Relaxed structures: amorphous SiO2/HfO2 with an oxide layer of 75% Pa and 25% Sc

Each slab has the added oxide between SiO2 below and HfO2 above. Learned potentials melted, quenched and relaxed it. DFT then relaxed only its middle, for up to 12 steps.

A slab (Hf24O114Pa6Sc2Si24), relaxed in r2SCAN:
170
Lattice="10.5 0 0 0 10.5 0 0 0 29" pbc="T T F"
O 4.976 3.59 5.056
O 7.311 4.863 5.107
O 5.118 6.359 5.116
O 6.064 8.851 5.168
O 5.819 0.955 5.257
O 8.28 0.032 5.388
O 0.345 1.408 5.434
O 8.697 2.614 5.362
O 3.318 1.573 5.534
Si 5.746 4.946 5.572
Si 4.845 2.131 5.808
Si 5.002 7.804 5.846
O 3.46 8.271 5.771
Si 6.719 10.214 5.793
Si 9.296 1.217 5.938
Si 8.514 4.124 5.919
O 9.864 5.05 5.865
Si 1.825 1.175 6.112
O 1.703 10.051 6.117
O 1.164 7.209 6.323
Si 2.095 8.552 6.598
Si 0.31 5.913 6.897
O 5.679 4.941 7.205
O 5.481 2.404 7.318
O 1.847 2.175 7.4
O 7.958 3.794 7.416
O 5.318 7.782 7.445
O 6.62 9.999 7.43
O 9.252 0.925 7.567
O 1.253 4.799 7.629
Si 6.4 3.652 7.889
O 9.771 6.56 7.922
O 2.117 8.838 8.196
Si 1.799 3.466 8.378
Si 5.643 9.071 8.379
O 8.858 8.914 8.596
O 4.357 10.012 8.697
Si 8.996 0.025 8.89
Si 9.091 7.368 9.133
O 3.059 4.09 9.208
O 6.364 4.06 9.447
O 7.798 6.437 9.43
Si 3.017 9.463 9.398
O 0.958 2.657 9.586
O 7.755 0.676 9.707
O 10.297 0.233 9.832
O 6.302 9.075 9.882
O 2.378 0.323 10.071
Si 6.653 5.539 10.118
O 5.407 6.562 10.108
Si 0.965 1.198 10.338
O 1.125 5.388 10.501
O 9.966 7.387 10.491
O 3.455 8.341 10.486
Si 6.585 0.028 10.634
Si 2.577 4.706 10.664
O 5.279 0.999 10.755
Si 4.336 7.139 11.192
O 3.483 5.779 11.398
Si 0.359 6.46 11.48
O 2.668 3.432 11.648
O 7.023 5.056 11.62
O 1.08 1.362 11.936
Pa 3.731 1.747 12.085
O 7.151 10.352 12.149
O 1.391 7.364 12.317
O 9.989 5.567 12.524
O 5.24 3.195 12.614
O 4.89 7.473 12.651
Si 6.628 4.023 12.782
O 7.706 2.877 13.153
O 4.806 0.423 13.32
Sc 0.543 1.712 13.843
Pa 7.096 0.987 13.934
O 9.206 0.589 13.97
O 2.096 9.833 13.981
O 6.476 5.036 14.071
Si 10.218 5.087 14.073
O 2.834 2.063 14.168
O 10.429 3.496 14.171
O 10.034 8.378 14.181
Hf 1.46 7.719 14.27
Sc 4.808 6.479 14.412
O 0.979 5.855 14.741
O 8.899 5.651 14.88
O 3.46 7.849 15.032
Pa 3.773 10.008 15.035
O 4.002 4.844 15.139
Si 7.381 5.576 15.339
O 5.667 2.12 15.473
O 5.852 9.986 15.457
Hf 3.776 3.042 15.702
O 6.446 6.884 15.718
Pa 9.63 9.595 15.7
O 0.611 0.889 15.823
O 7.89 0.824 16.135
O 1.059 8.458 16.268
O 7.308 4.604 16.614
O 8.171 8.494 16.634
O 3.432 1.009 16.676
O 2.255 3.351 17.078
Pa 6.223 0.994 17.342
Pa 1.351 1.227 17.703
Hf 6.524 8.02 17.652
O 4.895 3.049 17.829
O 5.011 9.389 17.79
O 2.506 6.37 17.916
O 10.402 3.021 18.019
O 10.443 6.308 18.043
O 10.239 9.841 17.975
Hf 1.266 4.701 18.229
O 5.504 6.259 18.164
Hf 1.284 8.033 18.236
Hf 6.403 4.386 18.32
O 2.329 9.832 18.352
O 7.4 2.47 18.579
O 7.32 10.2 18.658
O 7.905 7.743 19.163
O 2.213 1.764 19.482
Hf 9.136 2.925 19.526
O 7.978 4.754 19.515
Hf 3.894 6.323 19.503
Hf 3.959 9.601 19.546
Hf 9.021 9.695 19.526
Hf 3.868 2.836 19.618
O 2.686 4.548 19.643
Hf 9.217 6.326 19.61
O 2.689 7.942 19.824
O 4.899 1.012 19.894
O 9.891 1.053 19.963
O 10.48 4.569 20.046
O 10.399 8.097 20.008
O 5.181 4.49 20.073
O 5.184 8.039 20.064
O 3.962 2.804 21.694
O 9.213 2.799 21.693
O 3.964 6.296 21.688
O 9.211 6.301 21.688
O 3.961 9.813 21.686
O 9.21 9.812 21.684
O 1.237 2.802 21.892
O 6.487 2.798 21.882
O 1.234 6.299 21.886
O 6.485 6.295 21.889
O 1.234 9.803 21.882
O 6.484 9.798 21.886
Hf 5.368 1.049 22.174
Hf 0.118 1.052 22.177
Hf 0.12 4.548 22.18
Hf 5.369 4.545 22.179
Hf 5.374 8.047 22.176
Hf 0.122 8.052 22.172
Hf 2.705 2.8 23.279
Hf 7.952 2.796 23.275
Hf 2.706 6.299 23.271
Hf 7.957 6.295 23.274
Hf 2.705 9.803 23.27
Hf 7.957 9.8 23.271
O 9.244 1.048 23.649
O 3.995 1.052 23.648
O 9.244 4.551 23.648
O 3.998 8.052 23.641
O 9.249 8.053 23.642
O 1.553 1.049 23.703
O 6.801 1.049 23.7
O 6.804 4.544 23.704
O 1.556 4.553 23.706
O 3.997 4.55 23.652
O 6.81 8.046 23.7
O 1.559 8.051 23.694

A slab (Hf24O114Pa6Sc2Si24), relaxed in r2SCAN:
170
Lattice="10.5 0 0 0 10.5 0 0 0 31" pbc="T T F"
O 4.485 0.013 5.49
O 4.401 7.62 5.553
O 4.502 2.638 6.037
O 2.312 8.982 6.131
Si 3.951 9.093 6.089
O 3.802 5.15 6.232
Si 5.057 1.201 6.487
O 6.688 1.162 6.652
Si 4.222 6.594 6.834
O 2.048 3.235 6.865
Si 3.596 3.694 6.881
O 0.42 6.954 7.267
Si 1.615 8.083 7.34
O 8.996 0.065 7.539
O 10.227 4.294 7.49
O 5.656 6.439 7.576
O 4.698 9.013 7.553
O 2.917 7.122 7.749
O 8.428 6.353 7.766
Si 7.608 0.792 7.968
O 4.47 0.941 8.005
Si 0.862 3.185 7.965
Si 9.959 5.845 8.006
O 0.477 1.61 8.148
O 0.916 9.347 8.141
Si 10.395 0.1 8.402
O 4.059 3.789 8.428
Si 6.963 6.134 8.468
Si 5.059 10.08 8.701
O 8.03 2.126 8.84
O 6.933 4.547 8.759
O 6.671 10.283 8.867
O 1.39 3.783 9.392
O 10.164 5.745 9.622
Si 7.152 3.218 9.672
O 6.917 6.94 9.834
O 10.213 0.049 10.034
Si 4.212 3.335 9.986
O 5.69 2.636 10.056
O 4.56 9.967 10.211
O 2.114 6.137 10.277
Si 0.943 5.028 10.361
O 9.065 8.366 10.454
O 1.333 8.564 10.591
O 3.161 2.263 10.679
O 4.191 4.644 10.949
O 4.017 7.65 10.852
Si 10.38 9.202 10.914
Si 7.731 7.668 10.992
O 7.958 3.388 11.077
Si 2.417 7.46 11.095
Si 4.944 8.88 11.34
O 6.54 8.629 11.552
O 0.77 4.756 11.916
O 8.187 6.703 12.187
Si 2.904 1.981 12.266
O 2.674 0.383 12.524
O 10.339 9.316 12.542
Si 7.615 3.539 12.651
O 2.282 7.556 12.72
O 6.35 4.5 12.847
Hf 4.455 4.831 12.87
O 4.601 9.302 12.851
O 1.476 2.497 13.01
O 4.003 2.846 13.079
O 8.844 4.395 13.334
O 7.404 2.185 13.513
Si 8.665 5.996 13.54
O 5.102 6.799 13.634
O 7.903 9.517 13.733
Si 9.466 9.859 13.84
O 9.981 0.9 13.861
Sc 1.003 4.646 13.867
O 10.174 6.372 14.04
Pa 2.608 9.269 13.95
Si 0.796 1.711 14.294
O 2.981 5.204 14.313
Pa 6.149 8.343 14.419
O 7.661 6.542 14.709
O 1.887 0.725 15.052
Si 7.098 2.243 15.129
O 0.411 2.992 15.194
O 10.042 9.132 15.18
O 4.2 9.43 15.246
O 5.638 1.629 15.511
O 7.105 3.822 15.524
O 2.008 7.72 15.586
O 8.168 1.343 15.937
O 1.05 5.338 16.042
O 3.073 3.179 16.154
O 5.516 7.099 16.249
Pa 10.354 7.153 16.151
Pa 3.282 6.067 16.412
O 6.979 9.175 16.436
Pa 3.776 1.363 16.478
Hf 6.941 5.44 16.578
Sc 1.247 3.448 17.015
O 8.802 6.093 16.987
O 4.94 4.873 17.208
Hf 8.308 0.059 17.411
O 4.052 10.258 17.684
Hf 5.546 8.613 17.891
O 1.839 1.548 18.127
O 3.704 7.475 18.068
O 10.159 10.052 18.108
O 7.143 4.184 18.217
O 2.389 4.898 18.15
O 0.63 7.135 18.158
O 10.437 3.676 18.529
O 8.786 1.689 18.596
O 4.405 2.191 18.665
O 6.843 10.235 18.738
O 6.255 6.963 18.953
O 8.693 7.981 19.234
Hf 0.148 1.327 19.302
Pa 5.124 4.151 19.278
Hf 0.781 5.359 19.361
Hf 3.313 0.554 19.644
Hf 10.48 8.583 19.616
Hf 8.397 3.505 19.678
O 4.803 9.31 19.779
O 2.128 9.416 19.758
Hf 3.365 7.761 20.126
O 9.3 5.466 20.206
O 4.044 5.756 20.432
Hf 7.587 6.779 20.418
O 6.899 2.184 20.492
O 1.319 7.079 20.549
Hf 6.385 0.055 20.68
O 6.859 4.664 20.702
O 10.289 10.386 20.683
O 9.881 2.614 20.787
O 1.673 4.468 20.933
O 1.977 1.523 20.957
O 4.559 3.294 21.195
O 4.492 0.665 21.397
O 7.281 8.949 21.381
O 9.814 8.124 21.674
O 4.02 8.241 21.925
Hf 0.821 3.03 22.113
Hf 3.533 4.764 22.232
Hf 6.245 2.966 22.398
Hf 0.5 6.569 22.505
O 6.995 6.705 22.495
O 7.023 0.938 22.648
Hf 0.293 9.981 22.598
O 2.478 6.308 22.793
Hf 3.381 1.217 23.028
O 0.071 4.642 23.074
Hf 8.244 8.261 23.109
O 0.03 1.474 23.17
O 2.629 3.146 23.2
O 5.263 4.769 23.302
O 2.096 10.272 23.331
O 8.051 3.349 23.366
O 1.01 8.183 23.579
Hf 3.101 8.341 23.583
O 9.186 9.94 23.726
O 9.307 6.682 23.815
O 5.098 1.96 23.851
Hf 6.137 0.025 24.265
Hf 8.819 1.598 24.286
Hf 5.905 6.482 24.325
O 4.218 10.074 24.283
O 6.703 8.553 24.435
Hf 8.944 4.725 24.5
O 4.151 7.214 24.827
O 7.289 5.484 25.299
O 9.542 3.07 25.404
O 7.377 0.906 25.455

A slab (Hf24O114Pa6Sc2Si24), relaxed in r2SCAN:
170
Lattice="10.5 0 0 0 10.5 0 0 0 30" pbc="T T F"
O 0.985 2.749 5.445
O 1.237 5.369 5.571
O 4.037 5.784 5.642
O 2.121 0.061 5.819
O 10.129 0.573 5.819
O 2.299 7.861 5.796
O 9.185 4.072 6.027
Si 0.334 4.105 6.142
O 6.572 4.59 6.13
Si 2.515 6.272 6.119
O 8.583 8.67 6.124
Si 1.067 1.28 6.154
O 7.373 2.01 6.207
O 6.233 7.219 6.19
Si 5.492 5.781 6.456
Si 7.741 3.559 6.658
Si 1.964 9.177 6.694
Si 9.562 9.841 6.732
O 6.373 9.893 6.663
Si 7.108 8.425 6.823
Si 7.122 0.737 7.222
O 0.416 9.106 7.244
O 8.574 0.166 7.749
O 1.441 1.63 7.723
O 0.587 4.054 7.742
O 2.531 6.176 7.737
O 5.068 5.57 8.017
O 2.905 9.26 8.02
O 7.752 3.458 8.314
O 3.155 3.699 8.287
O 7.347 8.009 8.382
O 6.284 1.317 8.478
Si 1.657 3.068 8.459
Si 3.575 5.255 8.571
Si 6.887 2.573 9.37
Si 2.852 9.705 9.582
O 3.237 0.777 9.8
O 1.458 2.817 10.028
Si 7.198 7.677 9.952
O 5.766 3.491 10.072
O 3.689 5.221 10.189
O 5.812 6.863 10.349
O 3.952 8.81 10.323
O 1.397 9.535 10.326
O 7.948 2.036 10.456
O 8.511 6.92 10.509
Si 2.582 1.885 10.777
O 6.649 9.001 10.802
Si 4.587 4.118 11.01
Si 5.213 8.207 11.107
O 9.654 0.208 11.229
O 3.712 2.799 11.433
O 9.531 4.595 11.626
Si 0.684 10.292 11.582
Si 8.5 1.245 11.732
Si 8.891 6.044 11.844
O 1.591 1.169 11.851
O 1.795 4.567 12.324
O 5.16 4.781 12.35
O 7.25 0.717 12.625
O 7.519 5.927 12.725
O 10.018 6.891 12.681
O 4.765 8.035 12.651
O 9.193 2.184 12.904
Pa 0.432 3.577 12.982
O 0.706 9.496 12.98
Si 6.337 5.068 13.423
O 6.818 3.651 14.046
Si 10.442 6.712 14.231
O 0.962 1.622 14.367
O 6.681 9.042 14.438
Pa 7.306 1.596 14.553
O 9.714 5.261 14.641
O 5.736 6.037 14.626
O 1.478 6.759 14.678
Pa 4.912 8.191 14.753
O 3.007 10.072 14.82
O 5.308 0.829 14.932
O 1.751 4.116 15.027
O 9.654 7.909 15.035
Pa 0.741 10.054 15.033
O 8.86 0.06 15.211
Si 4.011 0.433 15.805
Hf 8.13 8.793 15.841
Hf 1.324 2.523 16.15
O 9.926 3.273 16.288
Si 9.466 4.843 16.279
Hf 2.201 5.609 16.328
O 3.814 7.124 16.258
O 3.371 1.769 16.476
O 7.226 2.094 16.534
O 0.773 0.629 16.717
O 4.019 4.585 16.716
O 7.894 5.012 16.674
Sc 5.868 5.603 16.735
O 6.576 7.74 16.717
O 1.173 8.536 16.791
O 4.442 9.667 16.776
O 0.106 5.84 16.962
O 1.832 3.854 17.725
O 8.742 8.966 17.755
Hf 3.882 3.085 18.146
Hf 3.926 8.165 18.153
O 5.799 4.176 18.348
O 2.32 6.573 18.412
Pa 7.51 2.874 18.515
Pa 0.314 7.911 18.46
O 5.461 6.645 18.593
O 9.216 1.516 18.703
O 5.468 1.675 18.703
O 9.303 4.055 18.732
O 2.253 1.772 18.927
O 8.934 6.781 18.898
Hf 7.194 7.988 18.917
Sc 0.432 2.833 19.119
O 5.363 9.112 19.207
O 2.57 9.16 19.156
O 3.75 4.2 19.904
O 0.187 9.581 19.867
O 7.566 9.544 20.145
Hf 2.062 0.295 20.195
Hf 5.712 0.333 20.193
Hf 9.132 0.275 20.243
Hf 5.571 5.376 20.199
Hf 2.223 5.542 20.236
O 7.373 4.282 20.334
Hf 9.188 5.344 20.259
O 0.588 4.303 20.433
O 7.373 1.541 20.644
O 0.465 6.816 20.562
O 0.367 1.494 20.75
O 7.159 6.806 20.663
O 3.896 0.98 20.786
O 3.889 6.663 20.756
O 9.132 0.306 22.349
O 2.122 0.304 22.356
O 5.63 0.307 22.353
O 2.119 5.555 22.357
O 5.629 5.56 22.353
O 9.126 5.56 22.36
O 5.627 2.832 22.546
O 9.125 2.834 22.547
O 5.634 8.084 22.544
O 2.124 2.828 22.555
O 2.134 8.081 22.552
O 9.137 8.082 22.552
Hf 0.373 1.714 22.839
Hf 3.877 1.716 22.841
Hf 7.378 1.716 22.835
Hf 0.383 6.964 22.846
Hf 3.883 6.967 22.839
Hf 7.383 6.967 22.84
Hf 2.125 4.299 23.941
Hf 5.628 4.301 23.935
Hf 9.126 4.3 23.941
Hf 2.135 9.549 23.941
Hf 5.636 9.549 23.936
Hf 9.136 9.552 23.936
O 0.378 0.338 24.31
O 3.88 0.34 24.309
O 7.387 0.34 24.304
O 0.377 5.589 24.318
O 3.876 5.591 24.307
O 7.374 5.592 24.313
O 0.371 3.147 24.367
O 7.375 3.15 24.363
O 3.879 3.151 24.366
O 0.388 8.396 24.373
O 3.889 8.399 24.367
O 7.383 8.4 24.365

A slab (Hf24O114Pa6Sc2Si24), relaxed in r2SCAN:
170
Lattice="10.5 0 0 0 10.5 0 0 0 29" pbc="T T F"
O 5.09 1.649 5.094
O 2.459 2.173 5.11
O 3.092 10.142 5.077
O 7.808 2.2 5.359
O 2.63 7.328 5.383
Si 3.602 1.123 5.579
O 6.095 4.151 5.621
O 10.441 2.784 5.674
O 9.418 0.23 5.837
Si 6.279 2.517 5.811
O 2.141 4.635 5.767
O 0.182 6.115 5.829
Si 3.26 8.761 5.927
Si 1.507 3.139 6.006
Si 9.194 1.832 6.136
Si 1.749 6.162 6.16
O 4.846 8.746 6.15
O 8.343 5.433 6.266
O 9.32 8.074 6.394
Si 6.777 5.261 6.611
O 6.265 6.781 6.566
O 7.219 9.412 6.689
Si 9.443 6.507 6.765
Si 8.832 9.543 6.79
Si 6.088 8.315 7.056
O 3.617 1.126 7.21
O 6.202 2.205 7.41
O 2.619 8.9 7.405
O 1.699 2.822 7.601
O 8.988 1.961 7.76
O 1.749 6.509 7.767
O 6.53 4.688 8.111
Si 3.077 2.262 8.237
O 4.138 3.494 8.337
O 9.324 9.931 8.289
O 9.465 6.393 8.397
Si 5.746 3.326 8.488
Si 2.61 7.685 8.479
O 5.972 8.357 8.689
O 3.969 6.852 8.793
Si 9.13 0.884 8.97
O 2.69 1.472 9.59
O 10.471 1.469 9.618
Si 5.09 7.551 9.803
O 2.121 8.399 9.781
O 6.071 2.838 9.979
Si 9.74 6.538 10.008
O 8.027 0.688 10.141
Si 1.313 1.29 10.403
O 0.202 5.285 10.416
O 8.254 6.612 10.618
O 10.348 7.955 10.636
O 5.776 6.454 10.766
O 4.477 8.638 10.862
Si 1.222 8.687 11.054
O 1.222 10.352 11.201
Si 6.276 3.17 11.549
O 1.396 2.3 11.646
Si 7.134 6.072 11.612
Si 7.586 0.468 11.697
O 7.225 4.455 11.712
O 6.378 9.918 11.936
O 7.062 1.921 12.24
Si 4.874 9.361 12.257
O 4.902 3.352 12.351
Pa 0.532 4.409 12.378
O 1.964 8.334 12.418
O 8.772 0.108 12.728
O 9.589 5.772 12.651
O 3.907 0.066 12.815
O 2.157 5.57 12.885
Sc 2.101 0.904 13.037
O 7.13 6.65 13.15
O 9.642 2.769 13.273
O 4.82 8.386 13.591
O 2.502 2.611 13.898
O 4.46 5.678 14.158
Pa 2.546 7.277 14.214
Pa 4.313 3.513 14.391
Pa 9.046 1.387 14.465
Sc 9.573 6.489 14.463
O 0.849 0.464 14.615
O 0.232 4.823 14.636
O 0.593 7.682 14.604
O 5.379 1.523 14.857
Pa 6.14 6.722 15.105
O 6.274 4.158 15.427
Pa 4.842 10.151 15.436
O 6.633 8.91 15.479
O 3.146 9.012 15.641
O 8.767 10.462 15.793
O 2.255 6.081 16.021
O 8.204 6.483 15.955
Si 1.22 0.905 16.136
O 0.373 2.342 16.23
O 3.193 3.521 16.254
Hf 1.189 4.39 16.282
O 8.231 2.612 16.509
O 4.655 6.88 16.459
O 2.802 0.929 16.555
Si 6.855 3.446 16.788
Hf 7.745 9.478 17.32
O 5.897 10.446 17.346
O 0.602 0.147 17.433
O 10.219 5.084 17.45
O 5.671 2.697 17.651
O 7.134 4.691 17.821
Hf 3.068 6.593 17.9
O 6.822 7.688 17.855
O 1.575 8 17.86
Hf 9.668 1.871 18.084
Hf 8.403 6.316 18.118
Hf 3.174 2.648 18.169
O 2.201 4.67 18.178
O 9.254 8.281 18.203
Hf 2.524 9.846 18.259
O 8.183 0.628 18.471
O 3.963 8.459 18.625
O 3.891 0.773 18.907
O 1.285 2.478 18.893
O 4.593 5.986 19.103
Hf 5.949 0.977 19.254
O 9.397 3.295 19.288
Hf 0.462 4.571 19.395
Hf 5.816 4.346 19.494
Hf 5.657 7.764 19.484
Hf 0.362 7.894 19.477
O 4.148 3.297 19.677
O 9.687 6.181 19.671
O 7.013 6.165 19.927
O 1.719 6.363 19.895
O 1.537 9.6 19.917
O 6.559 9.622 19.859
O 6.847 2.64 19.992
O 0.484 0.948 21.569
O 5.734 0.943 21.581
O 0.48 4.444 21.57
O 5.73 4.438 21.583
O 0.482 7.945 21.571
O 5.731 7.934 21.582
O 3.014 0.943 21.765
O 8.262 0.941 21.775
O 3.01 4.447 21.767
O 8.256 4.438 21.783
O 3.011 7.945 21.767
O 8.26 7.94 21.778
Hf 1.896 2.694 22.048
Hf 7.145 2.688 22.07
Hf 1.895 6.195 22.051
Hf 7.145 6.189 22.069
Hf 1.896 9.695 22.051
Hf 7.148 9.69 22.065
Hf 4.48 0.941 23.162
Hf 9.737 0.942 23.16
Hf 4.478 4.442 23.163
Hf 9.737 4.439 23.162
Hf 4.479 7.941 23.163
Hf 9.735 7.941 23.161
O 0.532 2.694 23.527
O 5.775 2.688 23.542
O 0.531 6.192 23.528
O 5.776 6.187 23.542
O 0.53 9.697 23.526
O 5.775 9.691 23.532
O 3.333 2.694 23.578
O 8.59 2.688 23.595
O 3.333 6.196 23.583
O 8.591 6.192 23.591
O 3.332 9.693 23.585
O 8.589 9.693 23.591

A slab (Hf24O114Pa6Sc2Si24), relaxed in r2SCAN:
170
Lattice="10.5 0 0 0 10.5 0 0 0 30" pbc="T T F"
O 4.387 8.602 5.489
O 2.157 7.042 5.629
O 7.006 9.18 5.654
O 1.742 9.541 5.707
O 4.971 0.527 5.899
O 9.665 8.575 5.917
Si 2.89 8.423 6.064
Si 5.517 9.542 6.206
O 5.868 2.868 6.344
O 10.315 5.756 6.309
O 10.125 0.453 6.437
O 2.182 4.626 6.369
O 7.888 6.806 6.413
O 8.047 4.34 6.513
Si 8.16 8.385 6.488
Si 0.329 9.527 6.527
Si 1.388 6 6.606
O 3.144 2.26 6.652
Si 4.702 1.822 6.81
O 0.4 2.81 6.827
Si 8.85 5.644 6.977
Si 1.938 3.24 7.131
Si 7.188 3.207 7.235
Si 9.874 1.693 7.409
O 8.286 2.009 7.391
O 3.113 8.473 7.681
O 5.635 9.435 7.819
O 1.496 6.551 8.138
O 8.072 8.752 8.082
O 0.643 9.047 8.064
O 4.987 1.571 8.403
O 8.966 5.626 8.601
Si 1.843 8.073 8.606
O 1.97 3.516 8.716
O 6.578 3.609 8.705
O 10.328 1.296 8.893
Si 6.776 9.222 8.946
Si 5.596 2.629 9.499
O 6.136 7.991 9.796
O 6.961 10.403 9.961
Si 2.695 3.084 10.08
O 4.292 3.359 10.109
Si 9.017 5.63 10.219
O 1.986 8.175 10.214
O 2.177 1.573 10.316
Si 0.512 1.741 10.31
O 0.097 5.859 10.525
O 0.309 3.281 10.732
O 6.434 2.129 10.775
O 8.121 6.82 10.867
O 8.508 4.322 11.06
Si 6.567 7.191 11.127
Si 6.747 0.662 11.344
O 2.408 4.133 11.312
O 10.483 0.683 11.392
O 5.562 5.91 11.365
Si 0.893 4.867 11.544
Si 1.982 7.857 11.825
O 2.01 6.236 12.117
O 8.028 0.351 12.199
O 6.369 8.161 12.421
O 3.382 8.446 12.444
O 5.541 0.443 12.471
Si 9.475 0.89 12.625
Si 8.976 3.973 12.607
Pa 4.184 4.99 12.659
O 0.768 8.534 12.655
O 10.444 4.703 12.863
O 9.313 2.427 12.986
O 5.143 3.077 13.024
O 7.791 4.373 13.584
Si 5.405 1.629 13.664
Pa 4.936 8.829 13.834
O 9.931 10.496 13.861
Si 0.033 8.995 14.04
O 3.084 4.253 14.108
O 4.683 6.593 14.133
O 9.356 7.952 14.398
O 4.151 1.069 14.538
O 6.697 1.695 14.642
O 6.595 9.135 15.149
O 1.075 9.233 15.271
Sc 7.299 3.917 15.409
O 3.812 8.662 15.649
Pa 3.577 2.844 15.945
O 5.18 4.232 15.941
O 7.826 5.709 15.86
Hf 8.145 7.603 15.897
Pa 4.048 6.252 16.301
Pa 7.186 0.43 16.568
O 2.529 4.683 16.577
O 1.987 2.027 16.74
O 8.383 2.538 16.65
O 8.641 9.657 16.708
O 2.045 7.142 16.806
O 5.794 7.175 16.898
O 5.451 1.603 17.134
O 9.743 7.186 17.1
Pa 2.158 9.227 17.07
Sc 0.691 5.671 17.3
O 6.505 9.524 18.329
O 2.748 0.408 18.394
O 0.581 3.792 18.384
Hf 9.018 2.991 18.496
O 4.048 6.038 18.486
O 3.815 3.229 18.643
O 9.188 5.111 18.633
O 3.771 8.693 18.578
O 0.471 9.167 18.567
O 7.064 3.904 18.747
Hf 1.91 2.301 18.916
Hf 5.529 7.609 18.897
O 7.616 1.345 18.972
Hf 5.726 2.435 18.997
O 7.554 7.187 19.032
O 10.437 1.484 19.14
O 0.866 6.47 19.148
Hf 9.574 7.611 19.06
Hf 3.975 4.839 20.126
Hf 7.555 5.374 20.145
Hf 3.643 10.114 20.136
Hf 7.073 10.209 20.093
O 5.335 0.886 20.197
Hf 0.165 4.943 20.224
Hf 0.476 10.346 20.217
O 5.625 6.13 20.366
O 9.041 9.321 20.417
O 2.06 3.956 20.546
O 2.119 1.126 20.587
O 9.038 3.642 20.646
O 5.499 8.891 20.639
O 5.404 3.585 20.691
O 2.018 9.017 20.719
O 9.26 6.411 20.753
O 0.283 4.886 22.305
O 3.783 4.887 22.307
O 7.285 4.883 22.306
O 0.291 10.137 22.301
O 3.79 10.132 22.302
O 7.285 10.135 22.305
O 0.284 2.361 22.499
O 3.786 2.358 22.493
O 7.282 2.358 22.497
O 0.28 7.609 22.5
O 3.784 7.607 22.503
O 7.288 7.605 22.494
Hf 2.035 3.476 22.785
Hf 5.533 3.478 22.788
Hf 9.032 3.475 22.788
Hf 2.033 8.723 22.785
Hf 5.537 8.723 22.786
Hf 9.034 8.725 22.785
Hf 0.286 0.888 23.886
Hf 3.787 0.888 23.884
Hf 7.283 0.89 23.888
Hf 0.279 6.138 23.891
Hf 3.781 6.137 23.893
Hf 7.284 6.139 23.89
O 2.038 2.034 24.309
O 5.532 2.039 24.316
O 9.032 2.038 24.315
O 2.032 4.842 24.261
O 5.531 4.845 24.262
O 9.032 4.846 24.261
O 2.028 7.284 24.315
O 5.537 7.287 24.313
O 9.03 7.29 24.32
O 2.038 10.092 24.257
O 5.538 10.095 24.259
O 9.038 10.098 24.253
